Relaxed structures: Fr2ZnF4

In Fr2ZnF4, one F atom in 20 (next to 1 Zn) was replaced by O, S or Cl. All runs used one cell of 35 atoms, in which the atoms and the lattice relaxed.

Fr2ZnF4 (I4/mmm), relaxed in PBEsol:
{"group": "I4/mmm", "cell": {"a": 4.308, "c": 14.79}, "sites": [["F", "4c", 0, 0.5, 0], ["F", "4e", 0, 0, 0.1323], ["Fr", "4e", 0, 0, 0.3534], ["Zn", "2a", 0, 0, 0]]}

O substituting for F (next to 1 Zn) in Fr2ZnF4 (I4/mmm), 1 in 20, spin-polarized, relaxed in r2SCAN:
{"group": "I4", "cell": {"a": 9.7, "c": 14.912}, "sites": [["F", "2a", 0, 0, 0.673], ["F", "4b", 0, 0.5, 0.3], ["F", "8c", 0.0991, 0.2998, 0.4311], ["F", "8c", 0.0991, 0.2997, 0.1686], ["F", "8c", 0.0992, 0.7999, 0.3003], ["F", "8c", 0.1024, 0.7956, 0.7994], ["Fr", "2a", 0, 0, 0.1534], ["Fr", "2a", 0, 0, 0.4476], ["Fr", "8c", 0.1002, 0.3003, 0.6527], ["Fr", "8c", 0.1003, 0.3009, 0.9469], ["O", "2a", 0, 0, 0.9293], ["Zn", "2a", 0, 0, 0.8014], ["Zn", "8c", 0.0996, 0.2998, 0.2998]]}

O substituting for F (next to 1 Zn) in Fr2ZnF4 (I4/mmm), 1 in 20, spin-polarized, relaxed in PBEsol:
{"group": "I4", "cell": {"a": 9.65, "c": 14.777}, "sites": [["F", "2a", 0, 0, 0.6722], ["F", "4b", 0, 0.5, 0.3], ["F", "8c", 0.0984, 0.2998, 0.4329], ["F", "8c", 0.0987, 0.2994, 0.1668], ["F", "8c", 0.099, 0.8, 0.3003], ["F", "8c", 0.1028, 0.7948, 0.7994], ["Fr", "2a", 0, 0, 0.1537], ["Fr", "2a", 0, 0, 0.4469], ["Fr", "8c", 0.1001, 0.3, 0.9459], ["Fr", "8c", 0.1001, 0.3002, 0.6536], ["O", "2a", 0, 0, 0.9304], ["Zn", "2a", 0, 0, 0.8021], ["Zn", "8c", 0.0992, 0.2997, 0.2998]]}

S substituting for F (next to 1 Zn) in Fr2ZnF4 (I4/mmm), 1 in 20, spin-polarized, relaxed in r2SCAN:
{"group": "I4", "cell": {"a": 9.807, "c": 15.25}, "sites": [["F", "2a", 0, 0, 0.6713], ["F", "4b", 0, 0.5, 0.2992], ["F", "8c", 0.0965, 0.7965, 0.301], ["F", "8c", 0.1002, 0.3007, 0.171], ["F", "8c", 0.1027, 0.7952, 0.7963], ["F", "8c", 0.1064, 0.2977, 0.4267], ["Fr", "2a", 0, 0, 0.1675], ["Fr", "2a", 0, 0, 0.4431], ["Fr", "8c", 0.103, 0.3021, 0.6558], ["Fr", "8c", 0.1066, 0.3196, 0.9454], ["S", "2a", 0, 0, 0.9446], ["Zn", "2a", 0, 0, 0.7965], ["Zn", "8c", 0.1041, 0.3016, 0.2986]]}

S substituting for F (next to 1 Zn) in Fr2ZnF4 (I4/mmm), 1 in 20, spin-polarized, relaxed in PBEsol:
{"group": "I4", "cell": {"a": 9.754, "c": 15.08}, "sites": [["F", "2a", 0, 0, 0.6699], ["F", "4b", 0, 0.5, 0.2994], ["F", "8c", 0.0967, 0.7969, 0.3011], ["F", "8c", 0.0997, 0.3005, 0.1692], ["F", "8c", 0.1031, 0.7947, 0.7963], ["F", "8c", 0.1053, 0.2977, 0.4287], ["Fr", "2a", 0, 0, 0.1674], ["Fr", "2a", 0, 0, 0.4429], ["Fr", "8c", 0.1029, 0.3023, 0.6564], ["Fr", "8c", 0.106, 0.3182, 0.9444], ["S", "2a", 0, 0, 0.9452], ["Zn", "2a", 0, 0, 0.7966], ["Zn", "8c", 0.1036, 0.3012, 0.2986]]}

Cl substituting for F (next to 1 Zn) in Fr2ZnF4 (I4/mmm), 1 in 20, relaxed in r2SCAN:
{"group": "I4", "cell": {"a": 9.773, "c": 15.264}, "sites": [["Cl", "2a", 0, 0, 0.9473], ["F", "2a", 0, 0, 0.6673], ["F", "4b", 0, 0.5, 0.2992], ["F", "8c", 0.0987, 0.7971, 0.3004], ["F", "8c", 0.099, 0.8014, 0.7968], ["F", "8c", 0.1017, 0.3018, 0.1719], ["F", "8c", 0.108, 0.2982, 0.426], ["Fr", "2a", 0, 0, 0.1661], ["Fr", "2a", 0, 0, 0.443], ["Fr", "8c", 0.1026, 0.3017, 0.6553], ["Fr", "8c", 0.1064, 0.3192, 0.9465], ["Zn", "2a", 0, 0, 0.7947], ["Zn", "8c", 0.1056, 0.3019, 0.2988]]}

Cl substituting for F (next to 1 Zn) in Fr2ZnF4 (I4/mmm), 1 in 20, relaxed in PBEsol:
{"group": "I4", "cell": {"a": 9.725, "c": 15.104}, "sites": [["Cl", "2a", 0, 0, 0.948], ["F", "2a", 0, 0, 0.6656], ["F", "4b", 0, 0.5, 0.2992], ["F", "8c", 0.0985, 0.7972, 0.3005], ["F", "8c", 0.0992, 0.8011, 0.7969], ["F", "8c", 0.1017, 0.3017, 0.1702], ["F", "8c", 0.1079, 0.2981, 0.4278], ["Fr", "2a", 0, 0, 0.1667], ["Fr", "2a", 0, 0, 0.4427], ["Fr", "8c", 0.1025, 0.3017, 0.6561], ["Fr", "8c", 0.106, 0.3187, 0.9455], ["Zn", "2a", 0, 0, 0.7949], ["Zn", "8c", 0.1054, 0.3017, 0.2988]]}
